Relaxed structures: Fm-3m NdSe(100) on Pbam PbZrO3(001)

4 cells of NdSe(100) on 1 of PbZrO3(001), with [001] along [100]; the film is strained by −0.9% and −1.3% in the plane and +0.4% along its normal. The learned potential PET-MAD placed the film on the substrate, for up to three pairs of terminations. DFT then relaxed up to 6 Å on each side of the interface, with the rest of the substrate held and the rest of the film rigid, and the same atoms of each slab alone.

The interface (16 Nd, 72 O, 24 Pb, 16 Se and 24 Zr atoms), relaxed in r2SCAN+rVV10:
152
Lattice="5.8805 0 0 0 11.8044 0 0 0 50.4" pbc="T T F"
Pb 0.816 1.592 7.645
Pb 3.759 4.315 7.644
O 4.185 7.847 7.949
O 1.24 9.854 7.948
Pb 1.85 7.668 7.987
Pb 4.792 10.034 7.982
O 4.606 2.264 8.111
O 1.671 3.641 8.111
O 0.28 0.316 9.538
O 3.228 5.578 9.543
O 0.258 6.092 9.78
O 3.192 11.617 9.776
Zr 4.489 7.271 9.914
Zr 1.544 10.436 9.913
Zr 4.364 1.495 10.049
Zr 1.427 4.406 10.048
O 2.529 8.52 10.054
O 5.467 9.186 10.053
O 2.973 2.888 10.555
O 0.034 3.013 10.553
Pb 1.242 1.543 12.036
Pb 4.179 4.365 12.036
O 4.12 7.146 11.978
Pb 1.685 7.46 12.046
Pb 4.629 10.252 12.048
O 1.182 10.557 11.977
O 4.71 1.018 12.057
O 1.774 4.884 12.059
O 0.182 2.816 13.82
O 3.122 3.086 13.82
O 2.759 8.718 13.82
O 5.699 8.989 13.82
Zr 4.36 1.469 14.085
Zr 1.42 4.433 14.085
Zr 4.46 7.371 14.085
Zr 1.52 10.335 14.085
O 2.94 0 14.265
O 0 5.902 14.265
O 0 0 14.472
O 2.94 5.902 14.472
Pb 1.189 1.45 16.13
O 4.562 1.858 16.13
O 1.622 4.045 16.13
Pb 4.129 4.452 16.13
Pb 1.752 7.352 16.13
O 4.259 7.76 16.13
O 1.319 9.947 16.13
Pb 4.692 10.354 16.13
O 0 0 17.788
O 2.94 5.902 17.788
O 2.94 0 17.995
O 0 5.902 17.995
Zr 4.36 1.469 18.175
Zr 1.42 4.433 18.175
Zr 4.46 7.371 18.175
Zr 1.52 10.335 18.175
O 0.182 2.816 18.441
O 3.122 3.086 18.441
O 2.759 8.718 18.441
O 5.699 8.989 18.441
O 4.705 1.11 20.227
Pb 1.231 1.52 20.227
Pb 4.172 4.382 20.227
O 1.764 4.792 20.227
O 4.116 7.013 20.227
Pb 1.709 7.422 20.227
Pb 4.649 10.284 20.227
O 1.176 10.694 20.227
O 0.182 2.816 22.013
O 3.122 3.086 22.013
O 2.759 8.718 22.013
O 5.699 8.989 22.013
Zr 4.36 1.469 22.278
Zr 1.42 4.433 22.278
Zr 4.46 7.371 22.278
Zr 1.52 10.335 22.278
O 2.94 0 22.458
O 0 5.902 22.458
O 0 0 22.665
O 2.94 5.902 22.665
Pb 1.189 1.45 24.323
O 4.562 1.858 24.323
O 1.622 4.045 24.323
Pb 4.129 4.452 24.323
Pb 1.752 7.352 24.323
O 4.259 7.76 24.323
O 1.319 9.947 24.323
Pb 4.692 10.354 24.323
O 0 0 25.981
O 2.94 5.902 25.981
O 0.226 6.212 26.23
O 3.16 11.502 26.236
Zr 1.463 10.354 26.35
Zr 4.365 1.445 26.4
Zr 1.419 4.461 26.413
Zr 4.402 7.349 26.351
O 2.597 8.596 26.547
O 5.534 9.115 26.544
O 0.079 2.868 26.599
O 3.009 3.019 26.62
Pb 1.454 7.371 28.188
Pb 4.399 10.345 28.18
O 4.601 0.927 28.418
Pb 1.435 1.757 28.414
Pb 4.391 4.15 28.427
O 1.683 5.016 28.414
O 4.213 7.455 28.498
O 1.267 10.257 28.499
Zr 4.402 1.661 30.371
Zr 1.468 4.253 30.355
Zr 4.371 7.332 30.442
Zr 1.431 10.39 30.441
O 5.842 5.855 30.846
O 0.001 0.073 30.92
O 2.909 0.054 30.855
O 2.939 5.853 30.923
O 2.882 8.856 30.872
O 5.821 8.874 30.874
O 2.895 2.935 31.281
O 5.842 2.971 31.274
Nd 1.437 7.332 32.276
Nd 4.375 10.387 32.277
Nd 1.434 1.48 32.52
Nd 4.379 4.438 32.506
Se 4.386 7.432 33.414
Se 1.444 10.29 33.414
Se 4.374 1.368 33.525
Se 1.433 4.551 33.524
Se 1.441 1.485 36.208
Se 4.38 4.432 36.21
Se 1.442 7.394 36.258
Se 4.382 10.328 36.26
Nd 4.381 1.473 36.422
Nd 1.439 4.444 36.421
Nd 4.382 7.383 36.403
Nd 1.442 10.338 36.404
Nd 1.44 1.485 39.348
Se 4.38 1.485 39.306
Se 1.439 4.436 39.306
Nd 4.38 4.436 39.348
Nd 1.44 7.388 39.348
Se 4.38 7.387 39.306
Se 1.439 10.338 39.306
Nd 4.38 10.339 39.348
Nd 4.377 1.49 42.223
Nd 1.437 4.441 42.223
Nd 4.377 7.392 42.223
Nd 1.437 10.343 42.223
Se 1.437 1.49 42.561
Se 4.378 4.441 42.561
Se 1.437 7.392 42.561
Se 4.378 10.343 42.561

The strained slab of Fm-3m NdSe(100) alone (16 Nd and 16 Se atoms), relaxed in r2SCAN+rVV10:
32
Lattice="5.8805 0 0 0 11.8044 0 0 0 23.04" pbc="T T F"
Se 4.321 1.536 6.803
Se 1.38 4.487 6.802
Se 4.321 7.438 6.802
Se 1.38 10.389 6.803
Nd 1.38 1.536 7.225
Nd 4.321 4.487 7.225
Nd 1.38 7.438 7.225
Nd 4.321 10.389 7.225
Nd 4.322 1.532 9.866
Nd 1.382 4.483 9.866
Nd 4.322 7.434 9.865
Nd 1.382 10.386 9.866
Se 1.381 1.532 10.119
Se 4.322 4.483 10.119
Se 1.381 7.434 10.119
Se 4.322 10.385 10.119
Se 4.324 1.528 13.016
Se 1.383 4.479 13.016
Se 4.324 7.43 13.016
Se 1.383 10.381 13.016
Nd 1.384 1.528 13.059
Nd 4.324 4.479 13.059
Nd 1.384 7.431 13.059
Nd 4.324 10.382 13.059
Nd 4.321 1.533 15.934
Nd 1.381 4.484 15.934
Nd 4.321 7.435 15.934
Nd 1.381 10.386 15.934
Se 1.381 1.533 16.272
Se 4.321 4.484 16.272
Se 1.381 7.435 16.272
Se 4.321 10.386 16.272

The interface (16 Nd, 72 O, 24 Pb, 16 Se and 24 Zr atoms), relaxed in r2SCAN+rVV10:
152
Lattice="5.8805 0 0 0 11.8044 0 0 0 48" pbc="T T F"
Pb 1.123 1.361 6.545
Pb 4.069 4.543 6.553
Pb 1.805 7.257 6.561
Pb 4.75 10.448 6.56
O 4.814 0.945 6.684
O 1.878 4.953 6.685
O 3.997 6.843 6.686
O 1.06 10.867 6.685
O 0.334 2.697 8.365
O 3.272 3.201 8.364
O 2.614 8.608 8.365
O 5.556 9.095 8.36
Zr 4.435 7.383 8.65
Zr 4.384 1.483 8.65
Zr 1.443 4.419 8.651
O 5.875 5.896 8.718
Zr 1.496 10.324 8.65
O 2.944 11.802 8.721
O 2.935 5.903 9.189
O 5.878 11.8 9.19
Pb 1.174 1.439 10.725
O 4.551 1.85 10.713
O 1.608 4.05 10.713
Pb 4.113 4.468 10.726
Pb 1.763 7.347 10.727
O 4.275 7.749 10.713
O 1.337 9.956 10.713
Pb 4.701 10.369 10.727
O 0 0 12.377
O 2.94 5.902 12.377
O 2.94 0 12.584
O 0 5.902 12.584
Zr 4.36 1.469 12.765
Zr 1.42 4.433 12.765
Zr 4.46 7.371 12.765
Zr 1.52 10.335 12.765
O 0.182 2.816 13.03
O 3.122 3.086 13.03
O 2.759 8.718 13.03
O 5.699 8.989 13.03
O 4.705 1.11 14.816
Pb 1.231 1.52 14.816
Pb 4.172 4.382 14.816
O 1.764 4.792 14.816
O 4.116 7.013 14.816
Pb 1.709 7.422 14.816
Pb 4.649 10.284 14.816
O 1.176 10.694 14.816
O 0.182 2.816 16.602
O 3.122 3.086 16.602
O 2.759 8.718 16.602
O 5.699 8.989 16.602
Zr 4.36 1.469 16.867
Zr 1.42 4.433 16.867
Zr 4.46 7.371 16.867
Zr 1.52 10.335 16.867
O 2.94 0 17.048
O 0 5.902 17.048
O 0 0 17.255
O 2.94 5.902 17.255
Pb 1.189 1.45 18.912
O 4.562 1.858 18.912
O 1.622 4.045 18.912
Pb 4.129 4.452 18.912
Pb 1.752 7.352 18.912
O 4.259 7.76 18.912
O 1.319 9.947 18.912
Pb 4.692 10.354 18.912
O 0 0 20.57
O 2.94 5.902 20.57
O 2.94 0 20.777
O 0 5.902 20.777
Zr 4.36 1.469 20.958
Zr 1.42 4.433 20.958
Zr 4.46 7.371 20.958
Zr 1.52 10.335 20.958
O 0.182 2.816 21.223
O 3.122 3.086 21.223
O 2.759 8.718 21.223
O 5.699 8.989 21.223
O 4.705 1.11 23.009
Pb 1.231 1.52 23.009
Pb 4.172 4.382 23.009
O 1.764 4.792 23.009
O 4.116 7.013 23.009
Pb 1.709 7.422 23.009
Pb 4.649 10.284 23.009
O 1.176 10.694 23.009
O 3.028 2.985 24.685
O 2.871 8.835 24.703
O 0.272 2.681 24.902
O 0.005 5.906 24.934
O 5.628 9.102 24.889
Zr 4.36 1.509 25.021
Zr 1.521 10.298 25.02
Zr 1.441 4.45 25.114
Zr 4.448 7.348 25.09
O 2.916 0.02 25.243
O 5.858 11.787 25.321
O 2.949 5.898 25.475
Pb 1.279 1.465 26.814
Pb 4.619 10.314 26.801
O 1.665 3.832 27.121
O 4.329 7.894 27.128
O 4.528 1.432 27.206
Pb 4.438 4.664 27.182
Pb 1.473 7.122 27.177
O 1.318 10.372 27.207
Zr 1.589 4.624 29.011
Zr 4.3 7.17 29.038
Zr 4.41 1.52 29.14
Zr 1.473 10.261 29.141
O 5.876 2.964 29.582
O 0.007 8.828 29.599
O 0.001 11.794 29.617
O 2.939 11.795 29.588
O 2.958 2.932 29.674
O 2.933 8.855 29.674
O 0.001 5.898 29.879
O 2.939 5.894 30.113
Nd 1.471 1.52 31.01
Nd 4.413 10.272 31.02
Nd 4.455 4.409 31.172
Nd 1.426 7.373 31.182
Se 4.415 1.414 32.171
Se 1.471 10.376 32.172
Se 1.452 4.311 32.271
Se 4.428 7.475 32.271
Se 1.471 1.46 35.039
Se 4.407 4.42 35.01
Se 1.475 7.368 35.008
Se 4.412 10.328 35.037
Nd 4.412 1.468 35.144
Nd 1.471 10.32 35.144
Nd 1.466 4.409 35.16
Nd 4.416 7.378 35.162
Nd 1.47 1.469 38.111
Se 4.41 1.469 38.068
Se 1.47 4.42 38.068
Nd 4.41 4.42 38.111
Nd 1.47 7.372 38.111
Se 4.41 7.371 38.068
Se 1.47 10.322 38.068
Nd 4.41 10.323 38.111
Nd 4.407 1.474 40.986
Nd 1.467 4.425 40.986
Nd 4.407 7.376 40.986
Nd 1.467 10.327 40.986
Se 1.468 1.474 41.324
Se 4.408 4.425 41.324
Se 1.468 7.376 41.324
Se 4.408 10.327 41.324

The interface (16 Nd, 72 O, 24 Pb, 16 Se and 24 Zr atoms), relaxed in r2SCAN+rVV10:
152
Lattice="5.8805 0 0 0 11.8044 0 0 0 48" pbc="T T F"
O 0.055 2.835 6.609
O 2.994 3.064 6.61
O 2.888 8.742 6.607
O 5.832 8.959 6.596
O 2.938 0.002 6.883
Zr 4.312 1.585 6.91
Zr 1.372 4.317 6.912
O 5.872 5.895 6.889
Zr 4.505 7.492 6.91
Zr 1.564 10.216 6.913
O 2.937 5.903 7.193
O 0.001 11.802 7.193
Pb 1.255 1.322 8.709
Pb 4.201 4.589 8.705
Pb 1.68 7.224 8.717
Pb 4.617 10.495 8.724
O 4.401 1.775 8.85
O 1.453 4.12 8.851
O 4.426 7.681 8.851
O 1.484 10.019 8.852
O 0.002 0 10.448
O 2.937 5.905 10.444
O 5.878 5.901 10.786
O 2.945 11.802 10.784
Zr 4.368 1.481 10.927
Zr 1.427 4.426 10.926
Zr 4.452 7.381 10.926
Zr 1.513 10.328 10.926
O 0.182 2.816 11.183
O 3.122 3.086 11.183
O 2.759 8.718 11.183
O 5.699 8.989 11.183
O 4.705 1.11 12.969
Pb 1.231 1.52 12.969
Pb 4.172 4.382 12.969
O 1.764 4.792 12.969
O 4.116 7.013 12.969
Pb 1.709 7.422 12.969
Pb 4.649 10.284 12.969
O 1.176 10.694 12.969
O 0.182 2.816 14.755
O 3.122 3.086 14.755
O 2.759 8.718 14.755
O 5.699 8.989 14.755
Zr 4.36 1.469 15.02
Zr 1.42 4.433 15.02
Zr 4.46 7.371 15.02
Zr 1.52 10.335 15.02
O 2.94 0 15.201
O 0 5.902 15.201
O 0 0 15.408
O 2.94 5.902 15.408
Pb 1.189 1.45 17.066
O 4.562 1.858 17.066
O 1.622 4.045 17.066
Pb 4.129 4.452 17.066
Pb 1.752 7.352 17.066
O 4.259 7.76 17.066
O 1.319 9.947 17.066
Pb 4.692 10.354 17.066
O 0 0 18.724
O 2.94 5.902 18.724
O 2.94 0 18.93
O 0 5.902 18.93
Zr 4.36 1.469 19.111
Zr 1.42 4.433 19.111
Zr 4.46 7.371 19.111
Zr 1.52 10.335 19.111
O 0.182 2.816 19.376
O 3.122 3.086 19.376
O 2.759 8.718 19.376
O 5.699 8.989 19.376
O 4.705 1.11 21.162
Pb 1.231 1.52 21.162
Pb 4.172 4.382 21.162
O 1.764 4.792 21.162
O 4.116 7.013 21.162
Pb 1.709 7.422 21.162
Pb 4.649 10.284 21.162
O 1.176 10.694 21.162
O 0.182 2.816 22.948
O 3.122 3.086 22.948
O 2.759 8.718 22.948
O 5.699 8.989 22.948
Zr 4.36 1.469 23.213
Zr 1.42 4.433 23.213
Zr 4.46 7.371 23.213
Zr 1.52 10.335 23.213
O 2.94 0 23.394
O 0 5.902 23.394
O 0 0 23.601
O 2.94 5.902 23.601
Pb 1.212 1.503 25.249
Pb 4.151 4.4 25.248
Pb 1.791 7.362 25.232
Pb 4.731 10.347 25.23
O 4.538 1.816 25.257
O 1.599 4.085 25.257
O 4.262 7.721 25.271
O 1.321 9.984 25.27
O 2.9 5.91 26.936
O 5.84 11.795 26.934
O 2.784 0.186 27.139
O 5.724 5.715 27.141
Zr 4.384 1.446 27.303
Zr 1.444 4.456 27.303
Zr 4.449 7.353 27.333
Zr 1.506 10.354 27.334
O 0.272 2.75 27.374
O 3.211 3.151 27.375
O 2.863 8.8 27.522
O 5.805 8.905 27.523
Pb 1.356 1.467 29.053
Pb 4.297 4.437 29.052
O 4.127 6.816 29.37
Pb 1.589 7.698 29.402
Pb 4.523 10.006 29.407
O 1.188 10.89 29.369
O 4.763 1.593 29.466
O 1.818 4.309 29.468
Nd 4.41 7.482 31.534
Nd 1.47 10.224 31.532
Nd 4.439 1.487 31.647
Nd 1.499 4.413 31.649
Se 1.485 1.444 32.228
Se 4.425 4.455 32.228
Se 1.467 7.296 32.383
Se 4.407 10.408 32.384
Se 4.425 1.489 35.07
Se 1.484 4.409 35.07
Se 4.417 7.379 35.082
Se 1.477 10.323 35.083
Nd 1.485 1.461 35.257
Nd 4.425 4.437 35.257
Nd 1.476 7.372 35.272
Nd 4.417 10.33 35.272
Se 1.483 1.475 38.15
Se 4.423 4.426 38.15
Se 1.483 7.377 38.15
Se 4.423 10.328 38.15
Nd 4.424 1.475 38.192
Nd 1.484 4.426 38.192
Nd 4.424 7.377 38.192
Nd 1.484 10.328 38.192
Nd 1.48 1.48 41.068
Nd 4.421 4.431 41.068
Nd 1.48 7.382 41.068
Nd 4.421 10.333 41.068
Se 4.421 1.48 41.406
Se 1.481 4.431 41.406
Se 4.421 7.382 41.406
Se 1.481 10.333 41.406
